Relaxed structures from a DFT study of these cases:
- a Si dangling bond (backed by two O and one Si) with added OH near the interface of SiO2 on Si0.75Ge0.25(110) strained to Si
- a Si dangling bond (backed by two O and one Si) near the interface of SiO2 on Si0.75Ge0.25(110) strained to Si

They can include metastable forms and reference structures, such as a clean host or a free molecule. Learned potentials proposed many of the starting structures, and made any amorphous part.

A periodic cell (Ge24H6O74Si128), relaxed in r2SCAN:
232
Lattice="10.8886 0 0 0 11.5491 0 -0.1192 0.8476 31.2664" pbc="T T T"
Si 1.502 4.101 0.544
Si 1.492 0.327 0.619
Si 7.932 2.159 0.637
Si 7.965 6.08 0.63
Si 1.462 7.903 0.64
Si 2.858 6.039 0.681
Si 2.725 9.885 0.698
Si 2.895 2.209 0.772
Si 6.684 4.135 0.834
Si 6.709 8.037 0.836
Si 8.072 9.938 0.804
Si 6.628 0.216 0.853
Si 0.004 0.305 2.505
Si 9.495 2.204 2.455
Si 0.016 4.124 2.454
Si 9.495 6.029 2.461
Ge 0.016 7.955 2.561
Si 9.539 9.927 2.618
Si 4.028 6.052 2.711
Si 3.987 9.908 2.688
Si 5.345 0.251 2.782
Si 4.044 2.186 2.785
Ge 5.402 4.126 2.807
Ge 5.394 7.999 2.789
Si 1.24 0.274 4.539
Si 8.161 2.197 4.463
Si 1.285 4.163 4.486
Si 8.201 6.049 4.49
Si 6.785 0.294 4.614
Ge 2.613 2.204 4.643
Si 2.667 6.051 4.601
Si 1.299 7.948 4.602
Ge 2.645 9.905 4.631
Ge 8.185 9.908 4.598
Si 6.857 4.133 4.654
Si 6.825 7.951 4.666
Si 10.853 0.25 6.506
Ge 9.468 2.175 6.477
Ge -0.019 4.156 6.491
Si 4.082 6.048 6.5
Si 9.498 6.093 6.462
Si -0.024 7.985 6.542
Si 5.459 0.263 6.557
Ge 4.078 2.214 6.587
Si 5.472 4.15 6.55
Si 5.436 7.976 6.566
Si 4.083 9.904 6.557
Si 9.513 9.895 6.574
Ge 8.127 6.068 8.421
Ge 1.349 0.274 8.466
Si 6.793 0.273 8.487
Si 2.705 2.228 8.528
Si 8.129 2.196 8.465
Si 1.338 4.114 8.475
Si 6.779 4.108 8.486
Ge 2.721 6.056 8.469
Si 1.342 8.002 8.467
Si 6.752 8.012 8.519
Si 2.742 9.881 8.497
Si 8.148 9.905 8.491
Si 9.495 2.195 10.391
Si -0.007 4.094 10.406
Si 4.082 6.092 10.425
Ge 9.549 6.07 10.397
Si 0.023 8.027 10.421
Si 9.519 9.908 10.404
Si -0.027 11.828 10.433
Ge 5.411 11.824 10.445
Si 4.017 2.211 10.462
Ge 5.423 4.132 10.452
Si 5.435 7.994 10.475
Si 4.042 9.871 10.466
Si 8.144 2.2 12.323
Si 1.324 4.11 12.349
Ge 2.683 6.072 12.348
Si 2.686 2.197 12.393
Si 6.793 4.103 12.403
Ge 8.144 6.063 12.387
Si 1.316 8.029 12.394
Si 6.753 8.002 12.43
Si 2.717 9.909 12.416
Ge 8.17 9.91 12.375
Si 1.353 11.814 12.355
Si 6.784 11.845 12.402
Si 4.067 2.182 14.3
Ge 9.528 2.222 14.26
Si 5.436 4.083 14.318
Si 0.014 4.161 14.297
Ge 4.113 6.077 14.323
Si 9.538 6.074 14.315
Si -0.019 7.993 14.337
Ge 0.03 11.791 14.347
Si 5.432 11.838 14.329
Si 5.438 8.044 14.392
Si 4.045 9.933 14.388
Si 9.495 9.878 14.36
Si 1.472 4.115 16.146
Si 6.755 4.096 16.249
Ge 8.086 6.064 16.212
Si 8.091 9.921 16.244
Si 2.792 2.185 16.26
Ge 8.208 2.196 16.282
Si 2.743 6.051 16.257
Ge 1.328 7.991 16.331
Si 6.753 11.831 16.276
Si 1.369 11.863 16.338
Si 6.703 8.033 16.388
Si 2.731 9.938 16.379
Si 0.209 4.209 18.064
Si 9.547 5.962 18.055
Si 9.419 9.995 18.15
Si 4.121 2.205 18.217
Si 9.681 2.348 18.186
Si 5.466 4.126 18.214
Si 4.056 6.001 18.192
Si 10.697 8.003 18.209
Si 5.441 11.81 18.244
Si -0.023 11.832 18.261
Si 5.31 7.955 18.373
Si 3.999 9.972 18.405
H 3.193 2.213 19.388
O 8.67 2.797 19.415
O 8.676 5.556 19.421
O 1.061 4.354 19.486
O 8.49 10.168 19.497
O 6.428 4.165 19.56
O 3.147 5.971 19.562
O 0.858 11.602 19.637
O 6.405 11.782 19.581
O 6.137 7.669 19.795
O 3.088 10.223 19.775
Si 7.993 4.169 19.954
Si 1.941 5.346 20.425
Si 0.296 7.923 20.473
Si 7.423 10.884 20.463
Si 1.743 10.642 20.595
H 9.172 7.124 20.86
O 1.058 6.58 20.985
O 0.989 9.275 21.034
O 9.666 7.927 21.076
Si 6.147 8.193 21.324
O 6.655 9.727 21.293
O 8.231 4.173 21.525
O 8.109 11.889 21.527
O 2.514 4.519 21.676
O 4.667 8.195 21.998
O 1.95 11.442 21.975
O 7.047 7.225 22.285
O 3.093 2.099 22.582
O 4.964 3.966 22.584
Si 3.365 3.687 22.742
Si 7.712 0.815 23.023
O 6.632 2.008 23.012
Si 8.717 4.584 22.992
O 9.205 6.13 23.08
Si 2.098 0.973 23.171
O 9.957 3.67 23.442
Si 8.144 7.293 23.502
Si 6.088 3.396 23.62
Si 4.472 8.322 23.603
O 0.717 1.662 23.662
O 8.445 8.887 23.694
O 9.046 1.225 23.813
O 7.003 11.153 23.788
O 7.368 4.354 23.875
O 3.237 9.285 23.953
H 0.409 9.591 24.133
Si 10.215 2.261 24.198
O 4.129 6.854 24.213
O 2.938 4.051 24.27
O 5.842 8.902 24.256
Si 7.237 9.711 24.436
O 2.707 11.761 24.467
O 0.827 9.907 24.936
Si 2.41 10.241 24.969
O 5.33 3.235 25.051
O 7.817 6.864 25.054
Si 3.893 3.792 25.564
Si 3.616 6.69 25.748
O 10.132 2.531 25.799
O 2.017 6.944 25.843
O 7.588 9.943 25.995
O 10.284 7.134 26.116
O 9.047 4.873 26.323
O 4.021 5.226 26.311
Si 8.806 6.474 26.282
H 6.643 0.718 26.508
O 3.244 2.685 26.525
O 2.877 10.024 26.505
O 4.377 7.841 26.58
Si 0.805 7.055 26.905
Si 9.46 3.443 26.957
Si 6.757 10.903 27.019
O 5.307 10.264 27.225
Si 4.068 9.262 27.292
O 8.131 2.792 27.628
O 8.137 7.038 27.638
O 1.364 1.322 27.797
O 0.886 5.787 27.892
O 1.01 8.326 27.869
Si 2.639 2.293 27.957
O 10.472 3.611 28.212
O 7.473 10.903 28.469
O 9.861 12.043 28.555
O 2.17 3.645 28.722
O 9.679 9.439 28.714
Si 0.792 4.49 28.82
O 3.836 8.865 28.849
O 3.731 1.496 28.853
O 7.386 4.95 28.931
Si 7.455 3.351 28.992
Si 7.427 6.55 28.995
Si 0.358 9.192 29.046
Si 0.534 12.135 28.967
O 5.93 2.842 29.075
O 5.918 7.142 29.084
O 1.11 10.627 29.13
Si 8.934 10.825 29.102
Si 4.798 2.072 29.92
Si 4.761 7.982 29.851
O 8.309 2.906 30.31
O 8.318 6.986 30.292
O 0.657 1.343 30.396
O 0.545 4.882 30.373
O 0.486 8.515 30.509
O 3.788 6.97 30.663
O 8.874 10.914 30.711
O 5.512 0.911 30.789
H 3.554 10.752 30.828
O 4 3.064 30.919
O 5.508 9.003 30.858
H 5.59 5.029 30.985

A periodic cell (Ge24H6O74Si128), relaxed in r2SCAN:
232
Lattice="10.8886 0 0 0 11.5491 0 -0.1192 0.8476 31.2664" pbc="T T T"
Si 1.507 4.101 0.54
Si 1.491 0.326 0.615
Si 7.934 2.162 0.626
Si 7.969 6.081 0.621
Si 2.863 6.041 0.673
Si 1.463 7.903 0.65
Si 2.725 9.885 0.698
Si 6.633 0.216 0.846
Si 2.898 2.206 0.766
Si 6.685 4.137 0.828
Si 6.712 8.037 0.836
Si 8.075 9.936 0.803
Si 9.496 2.205 2.449
Si 0.005 0.306 2.503
Si 0.02 4.123 2.451
Si 9.496 6.027 2.457
Ge 0.016 7.953 2.568
Si 9.541 9.927 2.617
Si 4.029 6.05 2.707
Si 3.989 9.907 2.686
Si 5.348 0.25 2.776
Si 4.045 2.184 2.781
Ge 5.404 4.125 2.803
Ge 5.396 7.997 2.787
Si 1.24 0.273 4.538
Si 8.162 2.196 4.459
Si 1.286 4.161 4.485
Si 8.201 6.045 4.487
Si 6.785 0.292 4.61
Ge 2.615 2.201 4.64
Si 2.669 6.048 4.598
Si 1.3 7.945 4.606
Ge 2.645 9.903 4.629
Ge 8.185 9.906 4.598
Si 6.857 4.131 4.652
Si 6.825 7.948 4.665
Si 10.852 0.247 6.505
Ge 9.467 2.171 6.474
Ge -0.02 4.152 6.489
Si 4.081 6.044 6.5
Si 9.497 6.089 6.46
Si -0.026 7.981 6.545
Si 5.458 0.26 6.553
Ge 4.076 2.209 6.586
Si 5.471 4.145 6.55
Si 5.434 7.973 6.564
Si 4.082 9.9 6.556
Si 9.512 9.891 6.576
Ge 8.124 6.063 8.418
Ge 1.345 0.269 8.467
Si 6.792 0.267 8.483
Si 2.702 2.222 8.527
Si 8.127 2.191 8.463
Si 1.335 4.109 8.475
Si 6.775 4.103 8.488
Ge 2.718 6.051 8.469
Si 1.338 7.997 8.472
Si 6.75 8.007 8.519
Si 2.739 9.876 8.495
Si 8.147 9.899 8.495
Si 9.49 2.189 10.389
Si -0.01 4.088 10.405
Si 4.078 6.087 10.426
Ge 9.544 6.064 10.395
Si 0.019 8.02 10.427
Si 9.514 9.901 10.413
Si -0.033 11.821 10.435
Ge 5.407 11.817 10.438
Si 4.013 2.203 10.461
Ge 5.418 4.126 10.455
Si 5.431 7.989 10.474
Si 4.037 9.865 10.464
Si 8.136 2.195 12.32
Si 1.322 4.104 12.348
Si 2.681 2.189 12.392
Si 6.784 4.096 12.411
Ge 2.681 6.066 12.351
Ge 8.138 6.055 12.383
Si 1.311 8.021 12.402
Si 6.746 7.993 12.432
Si 2.71 9.902 12.414
Ge 8.164 9.9 12.388
Si 1.345 11.807 12.358
Si 6.778 11.837 12.393
Si 4.059 2.175 14.302
Ge 9.525 2.223 14.253
Si 5.43 4.075 14.332
Si 0.014 4.156 14.295
Ge 4.101 6.067 14.334
Si 9.533 6.066 14.307
Si -0.024 7.982 14.349
Ge 0.017 11.784 14.349
Si 5.422 11.829 14.313
Si 5.429 8.033 14.393
Si 4.036 9.922 14.386
Si 9.489 9.866 14.38
Si 1.456 4.101 16.159
Ge 8.087 6.056 16.203
Si 6.772 11.838 16.235
Si 2.779 2.17 16.26
Ge 8.212 2.204 16.275
Si 6.74 4.098 16.273
Si 2.729 6.036 16.269
Si 8.078 9.908 16.268
Si 1.357 11.85 16.336
Ge 1.31 7.976 16.356
Si 6.693 8.015 16.389
Si 2.717 9.924 16.376
Si 0.191 4.192 18.081
Si 9.52 5.939 18.068
Si 4.116 2.178 18.21
Si 9.668 2.325 18.196
Si 5.435 4.113 18.244
Si 4.022 5.996 18.219
Si 10.677 7.973 18.247
Si 9.42 9.974 18.171
Si 5.474 11.808 18.182
Si -0.023 11.811 18.268
Si 5.294 7.942 18.37
Si 4.033 9.987 18.366
H 3.197 2.148 19.388
O 8.629 2.747 19.407
O 8.589 5.494 19.358
O 1.051 4.326 19.499
O 6.465 11.739 19.503
O 6.377 4.096 19.604
O 3.078 6.012 19.569
O 8.563 10.109 19.602
O 0.864 11.553 19.633
O 6.113 7.668 19.796
O 3.199 10.351 19.754
Si 7.955 4.124 19.952
Si 1.898 5.342 20.443
Si 0.329 7.938 20.512
Si 7.421 10.879 20.467
Si 1.829 10.652 20.577
H 9.266 8.843 20.888
O 0.969 6.535 21.02
O 1.22 9.209 20.965
O 9.744 8.064 21.206
Si 6.125 8.181 21.327
O 6.657 9.715 21.291
O 8.24 4.133 21.515
O 8.074 11.902 21.529
O 2.511 4.529 21.683
O 4.644 8.209 21.998
O 1.983 11.461 21.956
O 7.014 7.217 22.294
O 3.097 2.112 22.595
O 4.96 3.987 22.595
Si 3.363 3.7 22.751
Si 7.693 0.826 23.032
O 6.606 2.01 23.028
Si 8.726 4.583 22.969
O 9.212 6.126 23.056
Si 2.099 0.976 23.166
O 9.968 3.679 23.438
Si 8.155 7.288 23.464
O 0.713 1.662 23.645
Si 6.087 3.413 23.626
Si 4.455 8.327 23.606
O 8.429 8.889 23.663
O 9.033 1.244 23.805
O 6.998 11.155 23.793
O 7.379 4.358 23.863
O 3.212 9.273 23.972
Si 10.216 2.265 24.187
O 4.124 6.855 24.216
O 2.933 4.065 24.279
O 5.825 8.912 24.254
Si 7.229 9.704 24.424
O 2.708 11.773 24.469
H 0.373 9.215 24.793
O 0.794 10.077 24.813
O 7.845 6.876 25.033
Si 2.393 10.259 24.964
O 5.334 3.266 25.063
Si 3.89 3.804 25.571
O 10.136 2.534 25.791
Si 3.618 6.7 25.752
O 2.016 6.971 25.851
O 7.591 9.924 25.985
O 10.301 7.169 26.119
O 9.086 4.892 26.322
O 4.003 5.237 26.326
Si 8.82 6.489 26.269
O 3.245 2.689 26.527
O 2.859 10.009 26.501
H 6.684 12.266 26.495
O 4.386 7.847 26.582
Si 9.468 3.448 26.947
Si 0.814 7.042 26.927
Si 6.767 10.897 27.003
O 5.299 10.29 27.188
Si 4.072 9.274 27.28
O 8.128 2.81 27.61
O 8.144 7.042 27.626
O 1.367 1.311 27.796
O 0.888 5.759 27.881
O 1.015 8.307 27.898
Si 2.643 2.283 27.956
O 10.473 3.594 28.213
O 7.47 10.88 28.46
O 9.858 12.034 28.549
O 2.17 3.628 28.732
O 9.68 9.431 28.709
O 3.736 1.486 28.849
Si 0.791 4.469 28.825
O 3.852 8.887 28.842
O 7.379 4.959 28.92
Si 7.453 3.36 28.979
Si 7.431 6.558 28.984
Si 0.531 12.129 28.964
O 5.93 2.843 29.065
O 5.925 7.157 29.076
Si 0.354 9.187 29.062
O 1.107 10.622 29.135
Si 8.93 10.815 29.096
Si 4.767 7.995 29.844
Si 4.804 2.068 29.913
O 8.307 2.914 30.297
O 8.323 6.988 30.283
O 0.651 1.34 30.393
O 0.544 4.88 30.371
O 0.472 8.518 30.527
O 3.787 6.983 30.65
O 8.871 10.907 30.704
O 5.523 0.908 30.779
H 3.553 10.75 30.827
O 4.005 3.057 30.915
O 5.512 9.009 30.858
H 5.588 5.032 30.981

A periodic cell (Ge24H6O74Si128), relaxed in r2SCAN:
232
Lattice="10.8886 0 0 0 11.5491 0 -0.1192 0.8476 31.2664" pbc="T T T"
Si 1.494 0.324 0.624
Si 7.936 2.16 0.638
Si 1.509 4.1 0.551
Si 7.97 6.08 0.637
Si 2.865 6.04 0.684
Si 1.464 7.902 0.655
Si 2.728 9.884 0.706
Si 2.9 2.206 0.775
Si 6.687 4.135 0.84
Si 6.713 8.037 0.845
Si 8.076 9.936 0.812
Si 6.634 0.216 0.857
Si 0.008 0.305 2.511
Si 9.499 2.204 2.459
Si 0.022 4.123 2.46
Si 9.499 6.028 2.469
Ge 0.02 7.954 2.575
Si 9.544 9.927 2.625
Si 4.032 6.051 2.716
Si 3.992 9.908 2.695
Si 5.35 0.251 2.786
Si 4.047 2.184 2.79
Ge 5.405 4.125 2.812
Ge 5.398 7.998 2.796
Si 1.243 0.274 4.546
Si 8.165 2.196 4.468
Si 1.289 4.162 4.493
Si 8.205 6.047 4.497
Si 6.789 0.293 4.62
Ge 2.617 2.203 4.649
Si 2.672 6.05 4.607
Si 1.304 7.947 4.612
Ge 2.649 9.905 4.638
Ge 8.188 9.907 4.604
Si 6.86 4.132 4.66
Si 6.829 7.949 4.673
Si 10.856 0.249 6.512
Ge 9.471 2.173 6.482
Ge -0.016 4.154 6.497
Si 4.086 6.046 6.507
Si 9.501 6.091 6.469
Si 5.463 0.262 6.563
Ge 4.081 2.212 6.593
Si 5.476 4.148 6.556
Si -0.021 7.983 6.551
Si 5.439 7.975 6.572
Si 4.087 9.903 6.564
Si 9.516 9.894 6.581
Ge 8.13 6.066 8.428
Ge 1.352 0.272 8.473
Si 6.796 0.271 8.494
Si 2.708 2.226 8.534
Si 8.132 2.194 8.471
Si 1.34 4.112 8.482
Si 6.781 4.106 8.493
Ge 2.724 6.054 8.475
Si 1.345 8 8.475
Si 6.755 8.01 8.527
Si 2.745 9.879 8.503
Si 8.151 9.903 8.498
Si 9.497 2.193 10.397
Si -0.005 4.092 10.412
Si 4.084 6.09 10.431
Ge 9.551 6.068 10.405
Si 0.025 8.025 10.428
Si 9.521 9.906 10.411
Si -0.025 11.825 10.44
Si 4.019 2.208 10.468
Ge 5.425 4.13 10.458
Si 5.437 7.992 10.482
Si 4.044 9.869 10.472
Ge 5.413 11.822 10.451
Si 8.145 2.198 12.329
Si 2.688 2.195 12.399
Si 1.326 4.108 12.356
Si 6.794 4.101 12.41
Ge 2.685 6.07 12.355
Ge 8.145 6.061 12.395
Si 1.318 8.027 12.401
Si 6.755 8 12.438
Si 2.718 9.907 12.422
Ge 8.171 9.908 12.383
Si 1.354 11.812 12.361
Si 6.786 11.843 12.408
Si 4.068 2.18 14.307
Ge 9.529 2.22 14.266
Si 5.436 4.08 14.325
Si 0.016 4.159 14.303
Ge 4.114 6.075 14.331
Si 9.539 6.072 14.322
Si -0.018 7.99 14.344
Si 5.433 11.836 14.335
Si 5.44 8.042 14.399
Si 4.047 9.931 14.393
Si 9.497 9.876 14.368
Ge 0.031 11.789 14.353
Si 1.472 4.113 16.154
Ge 8.086 6.061 16.219
Si 2.792 2.182 16.267
Ge 8.209 2.195 16.289
Si 6.755 4.094 16.257
Si 2.743 6.049 16.264
Ge 1.327 7.989 16.339
Si 8.093 9.919 16.253
Si 6.755 11.83 16.282
Si 1.369 11.861 16.344
Si 6.705 8.031 16.396
Si 2.731 9.935 16.383
Si 0.209 4.207 18.073
Si 9.546 5.958 18.063
Si 4.122 2.202 18.224
Si 9.682 2.345 18.193
Si 5.465 4.124 18.221
Si 4.056 5.999 18.2
Si 10.695 7.999 18.218
Si 9.42 9.993 18.16
Si 5.442 11.808 18.247
Si -0.02 11.83 18.269
Si 5.309 7.954 18.379
Si 4 9.97 18.406
H 3.194 2.209 19.395
O 8.67 2.794 19.421
O 8.676 5.552 19.43
O 1.062 4.354 19.493
O 8.489 10.168 19.507
O 6.428 4.161 19.568
O 3.147 5.972 19.57
O 0.864 11.606 19.642
O 6.403 11.777 19.587
O 6.13 7.669 19.805
O 3.092 10.223 19.774
Si 7.992 4.165 19.962
Si 1.94 5.348 20.433
Si 0.296 7.926 20.483
Si 7.422 10.883 20.472
Si 1.75 10.643 20.6
H 9.174 7.122 20.859
O 1.056 6.58 20.993
O 0.996 9.276 21.027
O 9.663 7.926 21.082
Si 6.14 8.194 21.334
O 6.656 9.726 21.304
O 8.231 4.164 21.533
O 8.101 11.894 21.535
O 2.513 4.521 21.685
O 4.66 8.202 22.009
O 1.978 11.45 21.969
O 7.036 7.222 22.297
O 3.096 2.103 22.597
O 4.963 3.974 22.597
Si 3.364 3.691 22.752
Si 7.707 0.818 23.031
O 6.62 2.006 23.024
Si 8.718 4.58 22.999
O 9.2 6.129 23.082
Si 2.099 0.97 23.174
O 9.963 3.676 23.454
Si 8.139 7.29 23.506
Si 6.085 3.397 23.631
Si 4.464 8.325 23.614
O 0.717 1.664 23.657
O 8.438 8.881 23.703
O 9.037 1.239 23.82
O 7.003 11.154 23.798
O 7.371 4.35 23.885
O 3.221 9.271 23.976
Si 10.219 2.261 24.201
O 4.129 6.853 24.224
O 2.933 4.059 24.28
O 5.834 8.906 24.266
Si 7.234 9.71 24.441
O 2.71 11.77 24.478
H 0.383 9.208 24.737
O 0.799 10.068 24.818
Si 2.398 10.254 24.969
O 5.327 3.245 25.064
O 7.827 6.86 25.064
Si 3.887 3.795 25.573
O 10.141 2.53 25.804
Si 3.619 6.695 25.759
O 2.017 6.965 25.857
O 7.587 9.937 26.002
O 10.299 7.158 26.122
O 9.084 4.883 26.336
O 4.006 5.229 26.326
Si 8.819 6.48 26.289
H 6.663 0.723 26.515
O 3.24 2.686 26.533
O 2.861 10.003 26.507
O 4.386 7.84 26.592
Si 0.812 7.039 26.932
Si 9.47 3.441 26.962
Si 6.758 10.904 27.021
O 5.297 10.282 27.209
Si 4.07 9.266 27.292
O 8.13 2.803 27.624
O 8.155 7.04 27.648
O 1.368 1.31 27.805
O 0.888 5.757 27.888
O 1.009 8.306 27.901
Si 2.643 2.282 27.964
O 10.475 3.591 28.227
O 7.468 10.89 28.475
O 9.859 12.035 28.558
O 2.173 3.628 28.74
O 9.677 9.432 28.718
Si 0.793 4.469 28.834
O 3.738 1.487 28.856
O 7.383 4.955 28.932
O 3.847 8.876 28.852
Si 7.456 3.356 28.992
Si 7.434 6.554 29.001
Si 0.532 12.128 28.973
O 5.932 2.841 29.076
O 5.928 7.153 29.087
Si 0.352 9.185 29.067
O 1.106 10.619 29.14
Si 8.93 10.818 29.106
Si 4.805 2.067 29.923
Si 4.768 7.989 29.855
O 8.31 2.91 30.31
O 8.325 6.984 30.299
O 0.654 1.337 30.402
O 0.548 4.881 30.38
O 0.474 8.515 30.532
O 3.791 6.976 30.662
O 8.874 10.909 30.715
O 5.522 0.908 30.791
H 3.556 10.749 30.835
O 4.006 3.058 30.923
O 5.513 9.007 30.866
H 5.594 5.031 30.99

A periodic cell (Ge24H6O74Si128), relaxed in HSE06:
232
Lattice="10.8886 0 0 0 11.5491 0 -0.1192 0.8476 31.2664" pbc="T T T"
Si 1.497 0.323 0.645
Si 1.503 4.098 0.554
Si 7.962 6.081 0.641
Si 7.931 2.165 0.66
Si 2.857 6.038 0.689
Si 1.464 7.903 0.655
Si 2.727 9.883 0.725
Si 2.896 2.208 0.791
Si 6.704 8.036 0.85
Si 8.06 9.941 0.814
Si 6.623 0.224 0.87
Si 6.683 4.138 0.853
Si 0 0.306 2.519
Si 9.495 2.206 2.472
Si 0.014 4.125 2.461
Si 9.492 6.027 2.471
Ge 0.012 7.955 2.572
Si 9.536 9.929 2.621
Si 4.024 6.051 2.72
Si 3.987 9.909 2.709
Si 5.343 0.252 2.798
Si 4.047 2.186 2.799
Ge 5.402 4.129 2.825
Ge 5.391 7.997 2.804
Si 1.235 0.274 4.548
Si 8.16 2.198 4.472
Si 1.283 4.167 4.49
Si 8.203 6.049 4.498
Si 6.785 0.295 4.624
Si 2.665 6.052 4.607
Si 1.297 7.947 4.611
Ge 2.642 9.906 4.647
Ge 8.184 9.909 4.603
Ge 2.608 2.205 4.651
Si 6.861 4.135 4.667
Si 6.827 7.948 4.676
Si 10.851 0.248 6.512
Ge 9.468 2.174 6.482
Ge -0.02 4.157 6.495
Si 4.084 6.048 6.501
Si 9.499 6.096 6.464
Si -0.025 7.986 6.548
Si 5.46 0.263 6.563
Ge 4.079 2.214 6.591
Si 5.473 4.151 6.556
Si 5.436 7.976 6.571
Si 4.087 9.904 6.566
Si 9.514 9.894 6.578
Ge 8.126 6.07 8.421
Ge 1.351 0.273 8.467
Si 6.795 0.272 8.489
Si 2.705 2.229 8.53
Si 8.128 2.196 8.467
Si 1.339 4.113 8.477
Si 6.779 4.108 8.488
Ge 2.721 6.057 8.468
Si 1.343 8.005 8.467
Si 6.751 8.014 8.522
Si 2.745 9.879 8.5
Si 8.148 9.905 8.491
Si 9.496 2.194 10.387
Si -0.006 4.092 10.403
Ge 5.422 4.132 10.45
Si 4.084 6.095 10.422
Ge 9.553 6.071 10.393
Si 0.025 8.031 10.417
Si 9.52 9.909 10.4
Si -0.028 11.827 10.43
Ge 5.41 11.823 10.443
Si 4.016 2.211 10.46
Si 5.436 7.995 10.475
Si 4.043 9.868 10.466
Si 8.145 2.201 12.314
Si 1.325 4.109 12.342
Ge 2.682 6.075 12.342
Si 1.355 11.812 12.346
Si 2.684 2.196 12.386
Si 6.795 4.101 12.397
Ge 8.145 6.063 12.382
Si 1.317 8.033 12.387
Si 6.754 8.003 12.428
Si 2.718 9.909 12.411
Ge 8.171 9.91 12.371
Si 6.786 11.846 12.396
Ge 9.533 2.223 14.247
Si 4.069 2.181 14.286
Si 5.435 4.08 14.304
Si 0.018 4.163 14.287
Ge 4.116 6.079 14.315
Si 9.544 6.076 14.305
Si -0.017 7.994 14.327
Ge 0.033 11.788 14.337
Si 5.432 11.838 14.318
Si 5.44 8.048 14.387
Si 4.047 9.935 14.378
Si 9.496 9.876 14.355
Si 1.479 4.114 16.131
Si 2.797 2.185 16.244
Si 6.76 4.095 16.225
Si 2.746 6.05 16.249
Ge 8.085 6.067 16.195
Si 8.089 9.921 16.235
Ge 8.211 2.196 16.266
Ge 1.329 7.992 16.319
Si 6.756 11.831 16.26
Si 1.377 11.864 16.321
Si 6.701 8.036 16.384
Si 2.732 9.939 16.364
Si 0.215 4.212 18.046
Si 9.549 5.959 18.036
Si 9.42 10.002 18.138
Si 4.133 2.205 18.192
Si 9.691 2.35 18.165
Si 5.479 4.121 18.186
Si 4.066 5.991 18.178
Si 10.689 8.005 18.191
Si -0.016 11.835 18.239
Si 5.445 11.809 18.223
Si 5.301 7.956 18.368
Si 3.998 9.978 18.387
H 3.209 2.218 19.364
O 8.691 2.794 19.399
O 8.685 5.546 19.399
O 6.445 4.151 19.526
O 1.063 4.357 19.466
O 8.502 10.187 19.489
O 3.171 5.932 19.552
O 0.861 11.61 19.614
O 6.404 11.772 19.56
O 6.115 7.677 19.793
O 3.093 10.248 19.754
Si 8.004 4.161 19.931
Si 1.949 5.338 20.408
Si 0.312 7.926 20.448
Si 7.423 10.888 20.449
Si 1.745 10.653 20.572
O 1.085 6.589 20.948
H 9.205 7.117 20.864
O 1.006 9.277 20.995
O 9.694 7.922 21.068
Si 6.145 8.2 21.321
O 6.662 9.727 21.273
O 8.233 4.166 21.501
O 8.091 11.897 21.518
O 2.493 4.516 21.672
O 4.672 8.21 22.005
O 1.926 11.445 21.959
O 7.044 7.235 22.282
O 3.052 2.098 22.572
O 4.937 3.943 22.571
Si 3.339 3.679 22.735
Si 7.693 0.808 23.016
O 6.611 1.995 23.013
Si 8.695 4.578 22.973
O 9.184 6.121 23.066
Si 2.062 0.969 23.16
O 9.924 3.662 23.442
Si 8.136 7.287 23.502
Si 6.064 3.386 23.606
Si 4.476 8.33 23.608
O 0.68 1.653 23.652
O 8.446 8.877 23.696
O 9.019 1.22 23.815
O 7.337 4.354 23.839
O 6.993 11.137 23.77
O 3.259 9.31 23.956
H 0.418 9.582 24.146
Si 10.186 2.256 24.198
O 4.107 6.869 24.213
O 2.925 4.044 24.264
O 5.853 8.886 24.263
Si 7.241 9.705 24.431
O 2.671 11.764 24.457
O 5.315 3.234 25.04
O 0.842 9.875 24.952
Si 2.415 10.244 24.973
O 7.826 6.857 25.055
Si 3.882 3.791 25.555
Si 3.604 6.693 25.747
O 10.108 2.529 25.797
O 2.006 6.937 25.858
O 7.599 9.955 25.982
O 10.28 7.118 26.143
O 9.03 4.867 26.331
O 4.016 5.227 26.293
Si 8.8 6.467 26.293
H 6.632 0.718 26.5
O 3.237 2.691 26.524
O 2.9 10.037 26.504
O 4.365 7.836 26.583
Si 0.802 7.056 26.925
Si 9.456 3.444 26.964
Si 6.767 10.904 27.011
O 5.329 10.246 27.224
Si 4.08 9.261 27.293
O 8.124 7.029 27.645
O 8.14 2.795 27.659
O 1.379 1.321 27.825
O 0.894 5.804 27.924
O 1.004 8.334 27.878
Si 2.648 2.301 27.962
O 10.486 3.624 28.199
O 7.494 10.912 28.451
O 9.879 12.043 28.582
O 2.176 3.653 28.719
O 9.687 9.445 28.737
Si 0.799 4.493 28.828
O 3.853 8.867 28.85
O 3.751 1.518 28.852
Si 7.466 3.358 29.02
O 7.392 4.953 28.955
Si 7.425 6.55 29.009
Si 0.55 12.131 28.991
O 5.943 2.851 29.109
O 5.916 7.135 29.1
Si 0.364 9.195 29.062
O 1.121 10.625 29.148
Si 8.94 10.83 29.111
Si 4.802 2.084 29.937
Si 4.762 7.981 29.86
O 8.316 2.92 30.34
O 8.311 6.988 30.306
O 0.672 1.331 30.421
O 0.554 4.865 30.383
O 0.497 8.521 30.523
O 3.781 6.979 30.671
O 8.845 10.917 30.715
O 5.506 0.924 30.811
O 3.99 3.066 30.932
O 5.509 8.994 30.87
H 3.559 10.753 30.859
H 5.587 5.026 31.007
